Relaxed structures: P63mc BeO(10-10) on P4/n SrBr2(100)

7 cells of BeO(10-10) on 1 of SrBr2(100), with [2-423] along [001]; the film is strained by +4.0% and −3.9% in the plane and +0.4% along its normal. The learned potential PET-MAD placed the film on the substrate, for up to three pairs of terminations. DFT then relaxed up to 6 Å on each side of the interface, with the rest of the substrate held and the rest of the film rigid, and the same atoms of each slab alone.

The interface (98 Be, 40 Br, 98 O and 20 Sr atoms), relaxed in r2SCAN+rVV10:
256
Lattice="7.0854 0 0 0 11.5981 0 0 0 51.84" pbc="T T F"
Br 4.478 1.163 6.637
Br 0.745 10.405 6.575
Sr 5.27 3.658 7.799
Sr 1.83 8.127 7.896
Br 0.86 2.472 8.217
Br 4.651 8.898 8.22
Sr 6.132 11.528 8.869
Br 3.389 5.662 9.02
Br 6.99 5.934 8.951
Br 4.362 2.34 10.34
Br 0.664 9.235 10.357
Sr 1.666 3.867 10.867
Sr 5.242 7.519 11.033
Br 0.682 1.004 11.563
Br 4.396 10.502 11.575
Br 2.64 6.888 12.523
Br 6.33 4.777 12.557
Sr 1.761 9.879 13.09
Sr 5.324 1.881 13.252
Br 2.64 3.352 13.881
Br 6.33 8.212 13.948
Br 0 0 14.971
Br 3.543 0 14.971
Sr 1.004 5.799 14.971
Br 6.33 3.386 15.992
Br 2.64 8.246 16.06
Sr 5.324 9.717 16.689
Sr 1.761 1.719 16.851
Br 2.64 4.71 17.418
Br 6.33 6.821 17.384
Br 4.446 1.089 18.323
Br 0.756 10.576 18.356
Sr 5.324 4.08 18.889
Sr 1.761 7.68 19.051
Br 0.756 2.413 19.748
Br 4.446 9.151 19.68
Sr 6.082 0 20.77
Br 0 5.799 20.77
Br 3.543 5.799 20.77
Br 0.756 9.185 21.792
Br 4.446 2.447 21.859
Sr 1.761 3.919 22.488
Sr 5.324 7.518 22.65
Br 0.756 1.022 23.183
Br 4.446 10.509 23.217
Br 6.351 4.781 24.18
Br 2.685 6.898 24.18
Sr 1.795 9.893 24.714
Sr 5.454 1.901 24.893
Br 2.675 3.275 25.347
Br 6.338 8.268 25.389
Sr 0.986 5.852 26.556
Br 3.735 0.085 26.721
Br 0.107 11.465 26.778
Br 6.449 3.223 27.616
Br 2.23 8.567 27.651
Sr 5.165 9.447 28.122
Sr 1.925 1.84 28.226
Br 2.976 4.67 28.483
Br 5.841 6.682 28.456
O 1.231 0.218 30.477
O 3.211 1.857 30.518
O 4.273 8.5 30.517
O 6.279 10.112 30.467
O 5.235 3.513 30.639
Be 3.224 5.667 30.622
O 2.213 6.824 30.623
Be 5.307 7.295 30.593
Be 6.269 2.446 30.735
O 0.2 5.155 30.661
Be 4.256 0.783 30.794
Be 1.242 4.101 30.786
Be 0.234 9.001 30.769
Be 2.232 10.69 30.755
O 5.74 1.038 31.231
O 0.682 2.683 31.23
Be 3.844 3.161 31.246
Be 5.866 4.804 31.231
Be 2.881 8.069 31.207
O 3.715 10.991 31.245
Be 6.903 11.409 31.153
Be 1.831 1.468 31.27
O 4.692 6.011 31.295
Be 0.837 6.441 31.253
O 6.742 7.679 31.319
O 1.686 9.347 31.283
Be 4.897 9.715 31.258
O 2.685 4.345 31.39
O 2.197 1.042 32.847
O 5.24 9.345 32.848
O 0.174 10.994 32.816
Be 5.356 1.495 32.904
O 4.215 2.682 32.873
Be 0.281 3.163 32.909
O 6.244 4.354 32.898
Be 2.319 4.812 32.915
O 1.185 6.025 32.907
Be 4.338 6.447 32.859
O 3.219 7.692 32.864
Be 6.368 8.087 32.885
Be 1.31 9.76 32.894
Be 3.335 11.422 32.908
O 4.728 0.218 33.643
Be 0.812 0.634 33.627
O 6.75 1.869 33.642
Be 2.837 2.305 33.643
Be 4.861 3.96 33.639
Be 6.889 5.615 33.643
Be 1.841 7.269 33.635
Be 3.863 8.915 33.635
Be 5.891 10.578 33.627
O 1.678 3.521 33.666
O 3.713 5.191 33.672
O 5.728 6.849 33.659
O 0.672 8.517 33.657
O 2.7 10.169 33.65
O 1.181 0.223 35.189
Be 4.353 0.645 35.205
O 3.206 1.88 35.189
Be 6.377 2.302 35.205
O 5.23 3.537 35.189
Be 1.316 3.959 35.205
O 0.169 5.194 35.189
Be 3.34 5.616 35.205
O 2.193 6.851 35.189
Be 5.365 7.273 35.205
O 4.218 8.507 35.189
Be 0.304 8.93 35.205
O 6.242 10.164 35.189
Be 2.328 10.587 35.205
O 5.737 1.051 35.999
Be 1.822 1.474 35.983
O 0.676 2.708 35.999
Be 3.846 3.131 35.983
O 2.7 4.365 35.999
Be 5.871 4.787 35.983
O 4.724 6.022 35.999
Be 0.81 6.444 35.983
O 6.749 7.679 35.999
Be 2.834 8.101 35.983
O 1.688 9.336 35.999
Be 4.858 9.758 35.983
O 3.712 10.992 35.999
Be 6.883 11.415 35.983
O 2.193 1.052 37.526
Be 5.365 1.474 37.541
O 4.218 2.708 37.526
Be 0.304 3.131 37.541
O 6.242 4.365 37.526
Be 2.328 4.787 37.541
O 1.181 6.022 37.526
Be 4.353 6.444 37.541
O 3.206 7.679 37.526
Be 6.377 8.101 37.541
O 5.23 9.336 37.526
Be 1.316 9.758 37.541
O 0.169 10.993 37.526
Be 3.34 11.415 37.541
O 4.724 0.223 38.336
Be 0.81 0.645 38.32
O 6.749 1.88 38.336
Be 2.834 2.302 38.32
O 1.688 3.537 38.336
Be 4.858 3.959 38.32
O 3.712 5.194 38.336
Be 6.883 5.616 38.32
O 5.737 6.85 38.336
Be 1.822 7.273 38.32
O 0.676 8.507 38.336
Be 3.846 8.93 38.32
O 2.7 10.164 38.336
Be 5.871 10.586 38.32
O 1.181 0.223 39.863
Be 4.353 0.645 39.878
O 3.206 1.88 39.863
Be 6.377 2.302 39.878
O 5.23 3.537 39.863
Be 1.316 3.959 39.878
O 0.169 5.194 39.863
Be 3.34 5.616 39.878
O 2.193 6.851 39.863
Be 5.365 7.273 39.878
O 4.218 8.507 39.863
Be 0.304 8.93 39.878
O 6.242 10.164 39.863
Be 2.328 10.587 39.878
O 5.737 1.051 40.673
Be 1.822 1.474 40.657
O 0.676 2.708 40.673
Be 3.846 3.131 40.657
O 2.7 4.365 40.673
Be 5.871 4.787 40.657
O 4.724 6.022 40.673
Be 0.81 6.444 40.657
O 6.749 7.679 40.673
Be 2.834 8.101 40.657
O 1.688 9.336 40.673
Be 4.858 9.758 40.657
O 3.712 10.992 40.673
Be 6.883 11.415 40.657
O 2.195 1.045 42.202
Be 5.377 1.466 42.223
O 4.219 2.702 42.202
Be 0.316 3.123 42.223
O 6.244 4.359 42.202
Be 2.34 4.78 42.223
O 1.183 6.016 42.202
Be 4.364 6.436 42.223
O 3.207 7.673 42.202
Be 6.389 8.093 42.223
O 5.231 9.329 42.202
Be 1.328 9.75 42.223
O 0.17 10.986 42.202
Be 3.352 11.407 42.223
Be 0.799 0.657 42.946
Be 2.823 2.314 42.946
Be 4.848 3.971 42.946
Be 6.872 5.628 42.946
Be 1.811 7.285 42.946
Be 3.835 8.942 42.946
Be 5.86 10.598 42.946
O 4.732 0.216 42.992
O 6.757 1.873 42.992
O 1.696 3.53 42.992
O 3.72 5.187 42.992
O 5.745 6.843 42.992
O 0.684 8.5 42.992
O 2.708 10.157 42.992
O 1.177 0.21 44.569
Be 4.37 0.638 44.641
O 3.202 1.867 44.569
Be 6.395 2.295 44.641
O 5.226 3.524 44.569
Be 1.334 3.952 44.641
O 0.165 5.181 44.569
Be 3.358 5.609 44.641
O 2.19 6.838 44.569
Be 5.383 7.266 44.641
O 4.214 8.494 44.569
Be 0.322 8.923 44.641
O 6.239 10.151 44.569
Be 2.346 10.579 44.641
Be 1.718 1.592 45.053
Be 3.742 3.249 45.053
Be 5.766 4.906 45.053
Be 0.705 6.563 45.053
Be 2.73 8.22 45.053
Be 4.754 9.876 45.053
Be 6.779 11.533 45.053
O 5.764 1.022 45.286
O 0.703 2.678 45.286
O 2.727 4.335 45.286
O 4.751 5.992 45.286
O 6.776 7.649 45.286
O 1.715 9.306 45.286
O 3.739 10.963 45.286

The slab of P4/n SrBr2(100) alone (40 Br and 20 Sr atoms), relaxed in r2SCAN+rVV10:
60
Lattice="7.0854 0 0 0 11.5981 0 0 0 35.84" pbc="T T F"
Br 0.745 10.405 6.614
Br 4.478 1.163 6.677
Sr 5.27 3.658 7.838
Sr 1.83 8.127 7.936
Br 0.86 2.472 8.256
Br 4.651 8.898 8.26
Sr 6.132 11.528 8.909
Br 6.99 5.934 8.991
Br 3.389 5.662 9.059
Br 4.362 2.34 10.379
Br 0.664 9.235 10.396
Sr 1.666 3.867 10.907
Sr 5.242 7.519 11.072
Br 0.682 1.004 11.603
Br 4.396 10.502 11.614
Br 6.33 4.777 12.597
Br 2.64 6.888 12.563
Sr 1.761 9.879 13.13
Sr 5.324 1.881 13.291
Br 2.64 3.352 13.921
Br 6.33 8.212 13.988
Br 0 0 15.01
Br 3.543 0 15.01
Sr 1.004 5.799 15.01
Br 6.33 3.386 16.032
Br 2.64 8.246 16.099
Sr 5.324 9.717 16.729
Sr 1.761 1.719 16.89
Br 6.33 6.821 17.423
Br 2.64 4.71 17.457
Br 4.446 1.089 18.362
Br 0.756 10.576 18.396
Sr 5.324 4.08 18.928
Sr 1.761 7.68 19.09
Br 4.446 9.151 19.72
Br 0.756 2.413 19.787
Sr 6.082 0 20.809
Br 0 5.799 20.809
Br 3.543 5.799 20.809
Br 0.756 9.185 21.831
Br 4.446 2.447 21.898
Sr 1.761 3.919 22.528
Sr 5.324 7.518 22.69
Br 0.756 1.022 23.222
Br 4.446 10.509 23.256
Br 6.402 4.796 24.208
Br 2.684 6.895 24.191
Sr 1.842 9.875 24.746
Sr 5.42 1.942 24.916
Br 2.728 3.456 25.437
Br 6.412 8.165 25.434
Br 3.705 0.136 26.76
Br 0.112 11.464 26.834
Sr 0.946 5.879 26.925
Br 2.455 8.496 27.547
Br 6.238 3.333 27.564
Sr 5.269 9.288 27.899
Sr 1.828 2.141 27.986
Br 2.607 4.636 29.14
Br 6.362 7.012 29.226

The strained slab of P63mc BeO(10-10) alone (98 Be and 98 O atoms), relaxed in r2SCAN+rVV10:
196
Lattice="7.0854 0 0 0 11.5981 0 0 0 28" pbc="T T F"
O 1.2 0.19 6.636
O 3.225 1.847 6.636
O 5.249 3.504 6.636
O 0.188 5.16 6.636
O 2.213 6.817 6.636
O 4.237 8.474 6.636
O 6.261 10.131 6.636
Be 4.238 0.76 6.858
Be 6.262 2.417 6.858
Be 1.201 4.074 6.858
Be 3.226 5.731 6.858
Be 5.25 7.388 6.857
Be 0.189 9.045 6.858
Be 2.214 10.702 6.858
O 5.719 1.038 7.347
Be 1.83 1.465 7.273
O 0.658 2.696 7.347
Be 3.855 3.122 7.273
O 2.683 4.352 7.346
Be 5.879 4.779 7.273
O 4.707 6.009 7.346
Be 0.818 6.436 7.273
O 6.732 7.666 7.346
Be 2.843 8.092 7.273
O 1.671 9.323 7.346
Be 4.867 9.749 7.273
O 3.695 10.979 7.347
Be 6.891 11.406 7.272
O 2.191 1.04 8.936
O 4.216 2.697 8.936
O 6.24 4.354 8.936
O 1.179 6.011 8.936
O 3.204 7.668 8.936
O 5.228 9.324 8.936
O 0.167 10.982 8.935
Be 5.344 1.48 8.974
Be 0.283 3.137 8.974
Be 2.308 4.794 8.974
Be 4.332 6.451 8.974
Be 6.357 8.107 8.974
Be 1.295 9.765 8.974
Be 3.32 11.421 8.974
O 4.715 0.212 9.722
Be 0.814 0.631 9.702
O 6.739 1.87 9.722
Be 2.838 2.287 9.702
O 1.678 3.527 9.723
Be 4.863 3.944 9.702
O 3.702 5.183 9.722
Be 6.887 5.602 9.702
O 5.726 6.84 9.722
Be 1.826 7.258 9.702
O 0.666 8.497 9.722
Be 3.85 8.915 9.702
O 2.689 10.154 9.722
Be 5.875 10.572 9.702
O 1.174 0.217 11.257
Be 4.345 0.639 11.273
O 3.199 1.873 11.257
Be 6.37 2.296 11.273
O 5.223 3.53 11.257
Be 1.309 3.953 11.273
O 0.162 5.187 11.257
Be 3.333 5.609 11.273
O 2.186 6.844 11.257
Be 5.358 7.266 11.273
O 4.211 8.501 11.257
Be 0.297 8.923 11.273
O 6.235 10.158 11.257
Be 2.321 10.58 11.273
O 5.73 1.045 12.068
Be 1.815 1.467 12.051
O 0.669 2.702 12.068
Be 3.839 3.124 12.051
O 2.693 4.359 12.068
Be 5.864 4.781 12.051
O 4.717 6.015 12.068
Be 0.802 6.438 12.051
O 6.742 7.672 12.068
Be 2.827 8.095 12.051
O 1.681 9.329 12.068
Be 4.851 9.752 12.051
O 3.705 10.986 12.068
Be 6.876 11.408 12.051
O 2.186 1.045 13.594
Be 5.358 1.467 13.61
O 4.211 2.702 13.594
Be 0.297 3.124 13.61
O 6.235 4.359 13.594
Be 2.321 4.781 13.61
O 1.174 6.016 13.594
Be 4.345 6.438 13.61
O 3.199 7.672 13.594
Be 6.37 8.095 13.61
O 5.223 9.329 13.594
Be 1.309 9.752 13.61
O 0.162 10.986 13.594
Be 3.333 11.409 13.61
O 4.717 0.216 14.404
Be 0.802 0.639 14.388
O 6.742 1.873 14.404
Be 2.827 2.296 14.388
O 1.681 3.53 14.404
Be 4.851 3.952 14.388
O 3.705 5.187 14.404
Be 6.876 5.609 14.388
O 5.73 6.844 14.404
Be 1.815 7.266 14.388
O 0.669 8.501 14.404
Be 3.839 8.923 14.388
O 2.693 10.158 14.404
Be 5.864 10.58 14.388
O 1.174 0.217 15.931
Be 4.345 0.639 15.946
O 3.199 1.873 15.931
Be 6.37 2.296 15.946
O 5.223 3.53 15.931
Be 1.309 3.953 15.946
O 0.162 5.187 15.931
Be 3.333 5.609 15.946
O 2.186 6.844 15.931
Be 5.358 7.266 15.946
O 4.211 8.501 15.931
Be 0.297 8.923 15.946
O 6.235 10.158 15.931
Be 2.321 10.58 15.946
O 5.73 1.045 16.741
Be 1.815 1.467 16.725
O 0.669 2.702 16.741
Be 3.839 3.124 16.725
O 2.693 4.359 16.741
Be 5.864 4.781 16.725
O 4.717 6.015 16.741
Be 0.802 6.438 16.725
O 6.742 7.672 16.741
Be 2.827 8.095 16.725
O 1.681 9.329 16.741
Be 4.851 9.752 16.725
O 3.705 10.986 16.741
Be 6.876 11.408 16.725
O 2.188 1.038 18.27
Be 5.37 1.459 18.291
O 4.212 2.695 18.27
Be 0.308 3.116 18.291
O 6.237 4.352 18.27
Be 2.333 4.773 18.291
O 1.175 6.009 18.27
Be 4.357 6.43 18.291
O 3.2 7.666 18.27
Be 6.382 8.087 18.291
O 5.224 9.323 18.27
Be 1.321 9.744 18.291
O 0.163 10.98 18.27
Be 3.345 11.401 18.291
Be 0.792 0.651 19.014
Be 2.816 2.308 19.014
Be 4.841 3.965 19.014
Be 6.865 5.621 19.014
Be 1.804 7.278 19.014
Be 3.828 8.935 19.014
Be 5.853 10.592 19.014
O 4.725 0.209 19.06
O 6.75 1.866 19.06
O 1.689 3.523 19.06
O 3.713 5.18 19.06
O 5.738 6.837 19.06
O 0.676 8.494 19.06
O 2.701 10.151 19.06
O 1.17 0.203 20.637
O 3.195 1.86 20.637
O 5.219 3.517 20.637
O 0.158 5.174 20.637
O 2.183 6.831 20.637
O 4.207 8.488 20.637
O 6.231 10.145 20.637
Be 4.363 0.632 20.709
Be 6.388 2.289 20.709
Be 1.327 3.946 20.709
Be 3.351 5.602 20.709
Be 5.376 7.259 20.709
Be 0.315 8.916 20.709
Be 2.339 10.573 20.709
Be 1.71 1.585 21.121
Be 3.735 3.242 21.121
Be 5.759 4.899 21.121
Be 0.698 6.556 21.121
Be 2.723 8.213 21.121
Be 4.747 9.87 21.121
Be 6.771 11.527 21.121
O 5.756 1.015 21.354
O 0.696 2.672 21.354
O 2.72 4.329 21.354
O 4.744 5.986 21.354
O 6.769 7.642 21.354
O 1.708 9.299 21.354
O 3.732 10.956 21.354

The interface (98 Be, 40 Br, 98 O and 20 Sr atoms), relaxed in r2SCAN+rVV10:
256
Lattice="7.0854 0 0 0 11.5981 0 0 0 53.76" pbc="T T F"
Br 0.213 6.102 7.102
Br 4.696 1.274 7.993
Sr 5.785 3.951 8.735
Sr 1.825 7.673 9.09
Br 4.557 9.011 9.546
Br 0.968 2.284 9.665
Br 3.59 5.57 10.271
Sr 5.91 0.094 10.496
Br 0.071 5.861 10.739
Br 0.755 9.338 11.43
Br 4.485 2.463 11.722
Sr 1.769 3.808 12.276
Sr 5.252 7.548 12.397
Br 0.718 0.964 13.016
Br 4.432 10.514 13.015
Br 6.33 4.777 13.941
Br 2.64 6.888 13.908
Sr 1.761 9.879 14.474
Sr 5.324 1.881 14.636
Br 2.64 3.352 15.265
Br 6.33 8.212 15.333
Br 0 0 16.355
Br 3.543 0 16.355
Sr 1.004 5.799 16.355
Br 6.33 3.386 17.377
Br 2.64 8.246 17.444
Sr 5.324 9.717 18.073
Sr 1.761 1.719 18.235
Br 2.64 4.71 18.802
Br 6.33 6.821 18.768
Br 4.446 1.089 19.707
Br 0.756 10.576 19.74
Sr 5.324 4.08 20.273
Sr 1.761 7.68 20.435
Br 0.756 2.413 21.132
Br 4.446 9.151 21.064
Sr 6.082 0 22.154
Br 0 5.799 22.154
Br 3.543 5.799 22.154
Br 4.446 2.447 23.243
Br 0.756 9.185 23.176
Sr 1.761 3.919 23.872
Sr 5.324 7.518 24.034
Br 0.756 1.022 24.567
Br 4.446 10.509 24.601
Br 6.348 4.786 25.562
Br 2.682 6.902 25.562
Sr 1.794 9.898 26.104
Sr 5.454 1.908 26.282
Br 2.671 3.284 26.732
Br 6.334 8.278 26.772
Sr 0.975 5.866 27.943
Br 3.728 0.101 28.107
Br 0.105 11.48 28.162
Br 6.442 3.236 29.005
Br 2.231 8.578 29.029
Sr 5.162 9.469 29.512
Sr 1.922 1.86 29.62
Br 5.832 6.703 29.844
Br 2.962 4.692 29.873
O 1.235 0.257 31.866
O 3.213 1.894 31.908
O 4.276 8.538 31.905
O 6.282 10.151 31.855
O 5.237 3.551 32.028
O 0.203 5.194 32.05
Be 3.228 5.705 32.016
O 2.217 6.862 32.012
Be 5.31 7.332 31.983
Be 6.271 2.484 32.125
Be 2.236 10.729 32.147
Be 4.26 0.82 32.184
Be 1.246 4.138 32.173
Be 0.237 9.04 32.159
Be 6.906 11.447 32.543
O 5.743 1.076 32.62
O 0.685 2.721 32.618
Be 3.847 3.199 32.635
Be 5.87 4.842 32.622
Be 0.841 6.479 32.643
Be 2.884 8.108 32.597
Be 4.901 9.754 32.647
O 3.718 11.029 32.635
Be 1.833 1.507 32.661
O 4.695 6.049 32.685
O 6.745 7.717 32.706
O 1.688 9.385 32.672
O 2.688 4.383 32.779
O 2.199 1.08 34.236
Be 4.34 6.486 34.25
O 5.242 9.384 34.237
O 0.177 11.033 34.205
Be 5.358 1.534 34.294
O 4.218 2.721 34.262
Be 0.284 3.202 34.299
O 6.245 4.392 34.286
Be 2.321 4.851 34.305
O 1.187 6.064 34.295
O 3.222 7.732 34.252
Be 6.371 8.126 34.274
Be 1.312 9.799 34.284
Be 3.337 11.461 34.298
O 4.729 0.257 35.031
Be 0.813 0.674 35.018
O 6.751 1.908 35.03
Be 2.84 2.344 35.033
Be 4.863 3.999 35.029
Be 6.891 5.654 35.033
O 5.731 6.889 35.048
Be 1.843 7.308 35.025
O 0.674 8.555 35.046
Be 3.865 8.954 35.025
O 2.702 10.208 35.039
Be 5.893 10.618 35.017
O 1.68 3.56 35.054
O 3.715 5.23 35.06
O 1.182 0.262 36.578
Be 4.354 0.684 36.594
O 3.207 1.919 36.578
Be 6.378 2.341 36.594
O 5.231 3.576 36.578
Be 1.317 3.998 36.594
O 0.17 5.233 36.578
Be 3.341 5.655 36.594
O 2.195 6.889 36.578
Be 5.366 7.312 36.594
O 4.219 8.546 36.578
Be 0.305 8.969 36.594
O 6.244 10.203 36.578
Be 2.329 10.626 36.594
O 5.738 1.09 37.388
Be 1.823 1.513 37.372
O 0.677 2.747 37.388
Be 3.848 3.17 37.372
O 2.701 4.404 37.388
Be 5.872 4.826 37.372
O 4.726 6.061 37.388
Be 0.811 6.483 37.372
O 6.75 7.718 37.388
Be 2.835 8.14 37.372
O 1.689 9.375 37.388
Be 4.86 9.797 37.372
O 3.714 11.031 37.388
Be 6.884 11.454 37.372
O 2.195 1.091 38.915
Be 5.366 1.513 38.931
O 4.219 2.747 38.915
Be 0.305 3.17 38.931
O 6.244 4.404 38.915
Be 2.329 4.827 38.931
O 1.182 6.061 38.915
Be 4.354 6.483 38.931
O 3.207 7.718 38.915
Be 6.378 8.14 38.931
O 5.231 9.375 38.915
Be 1.317 9.797 38.931
O 0.17 11.032 38.915
Be 3.341 11.454 38.931
O 4.726 0.262 39.725
Be 0.811 0.684 39.709
O 6.75 1.919 39.725
Be 2.835 2.341 39.709
O 1.689 3.576 39.725
Be 4.86 3.998 39.709
O 3.714 5.232 39.725
Be 6.884 5.655 39.709
O 5.738 6.889 39.725
Be 1.823 7.312 39.709
O 0.677 8.546 39.725
Be 3.848 8.969 39.709
O 2.701 10.203 39.725
Be 5.872 10.625 39.709
O 1.182 0.262 41.252
Be 4.354 0.684 41.267
O 3.207 1.919 41.252
Be 6.378 2.341 41.267
O 5.231 3.576 41.252
Be 1.317 3.998 41.267
O 0.17 5.233 41.252
Be 3.341 5.655 41.267
O 2.195 6.889 41.252
Be 5.366 7.312 41.267
O 4.219 8.546 41.252
Be 0.305 8.969 41.267
O 6.244 10.203 41.252
Be 2.329 10.626 41.267
Be 1.823 1.513 42.046
Be 3.848 3.17 42.046
Be 5.872 4.826 42.046
Be 0.811 6.483 42.046
Be 2.835 8.14 42.046
Be 4.86 9.797 42.046
Be 6.884 11.454 42.046
O 5.738 1.09 42.062
O 0.677 2.747 42.062
O 2.701 4.404 42.062
O 4.726 6.061 42.062
O 6.75 7.718 42.062
O 1.689 9.375 42.062
O 3.714 11.031 42.062
O 2.196 1.084 43.591
Be 5.378 1.505 43.612
O 4.221 2.741 43.591
Be 0.317 3.162 43.612
O 6.245 4.398 43.591
Be 2.341 4.819 43.612
O 1.184 6.055 43.591
Be 4.366 6.476 43.612
O 3.208 7.712 43.591
Be 6.39 8.132 43.612
O 5.233 9.368 43.591
Be 1.329 9.789 43.612
O 0.172 11.025 43.591
Be 3.353 11.446 43.612
Be 0.8 0.696 44.335
Be 2.825 2.353 44.335
Be 4.849 4.01 44.335
Be 6.873 5.667 44.335
Be 1.812 7.324 44.335
Be 3.837 8.981 44.335
Be 5.861 10.637 44.335
O 4.734 0.255 44.381
O 6.758 1.912 44.381
O 1.697 3.569 44.381
O 3.721 5.226 44.381
O 5.746 6.883 44.381
O 0.685 8.539 44.381
O 2.709 10.196 44.381
O 1.179 0.249 45.957
Be 4.372 0.677 46.03
O 3.203 1.906 45.957
Be 6.396 2.334 46.03
O 5.228 3.563 45.957
Be 1.335 3.991 46.03
O 0.167 5.22 45.957
Be 3.36 5.648 46.03
O 2.191 6.877 45.957
Be 5.384 7.305 46.03
O 4.215 8.533 45.957
Be 0.323 8.962 46.03
O 6.24 10.19 45.957
Be 2.347 10.618 46.03
Be 1.719 1.631 46.442
Be 3.743 3.288 46.442
Be 5.768 4.945 46.442
Be 0.707 6.602 46.442
Be 2.731 8.258 46.442
Be 4.755 9.915 46.442
Be 6.78 11.572 46.442
O 5.765 1.06 46.675
O 0.704 2.717 46.675
O 2.728 4.374 46.675
O 4.753 6.031 46.675
O 6.777 7.688 46.675
O 1.716 9.345 46.675
O 3.74 11.002 46.675

The slab of P4/n SrBr2(100) alone (40 Br and 20 Sr atoms), relaxed in r2SCAN+rVV10:
60
Lattice="7.0854 0 0 0 11.5981 0 0 0 38.4" pbc="T T F"
Br 0.213 6.102 7.046
Br 4.696 1.274 7.938
Sr 5.785 3.951 8.68
Sr 1.825 7.673 9.035
Br 4.557 9.011 9.491
Br 0.968 2.284 9.609
Br 3.59 5.57 10.215
Sr 5.91 0.094 10.44
Br 0.071 5.861 10.683
Br 0.755 9.338 11.374
Br 4.485 2.463 11.666
Sr 1.769 3.808 12.22
Sr 5.252 7.548 12.341
Br 0.718 0.964 12.96
Br 4.432 10.514 12.959
Br 6.33 4.777 13.886
Br 2.64 6.888 13.852
Sr 1.761 9.879 14.418
Sr 5.324 1.881 14.58
Br 2.64 3.352 15.21
Br 6.33 8.212 15.277
Br 0 0 16.299
Br 3.543 0 16.299
Sr 1.004 5.799 16.299
Br 6.33 3.386 17.321
Br 2.64 8.246 17.388
Sr 5.324 9.717 18.018
Sr 1.761 1.719 18.179
Br 2.64 4.71 18.746
Br 6.33 6.821 18.712
Br 4.446 1.089 19.651
Br 0.756 10.576 19.685
Sr 5.324 4.08 20.217
Sr 1.761 7.68 20.379
Br 4.446 9.151 21.009
Br 0.756 2.413 21.076
Sr 6.082 0 22.098
Br 0 5.799 22.098
Br 3.543 5.799 22.098
Br 0.756 9.185 23.12
Br 4.446 2.447 23.187
Sr 1.761 3.919 23.817
Sr 5.324 7.518 23.978
Br 0.756 1.022 24.511
Br 4.446 10.509 24.545
Br 6.368 4.837 25.434
Br 2.658 6.881 25.444
Sr 1.84 9.835 26.06
Sr 5.31 2.001 26.169
Br 2.589 3.342 26.722
Br 6.337 8.058 27.032
Br 7.025 11.549 27.692
Sr 1.159 5.697 27.959
Br 3.498 0.246 28.17
Br 6.086 3.511 28.777
Br 2.567 8.38 28.904
Sr 5.29 9.765 29.359
Sr 1.267 1.815 29.714
Br 2.313 4.477 30.451
Br 6.86 11.313 31.364
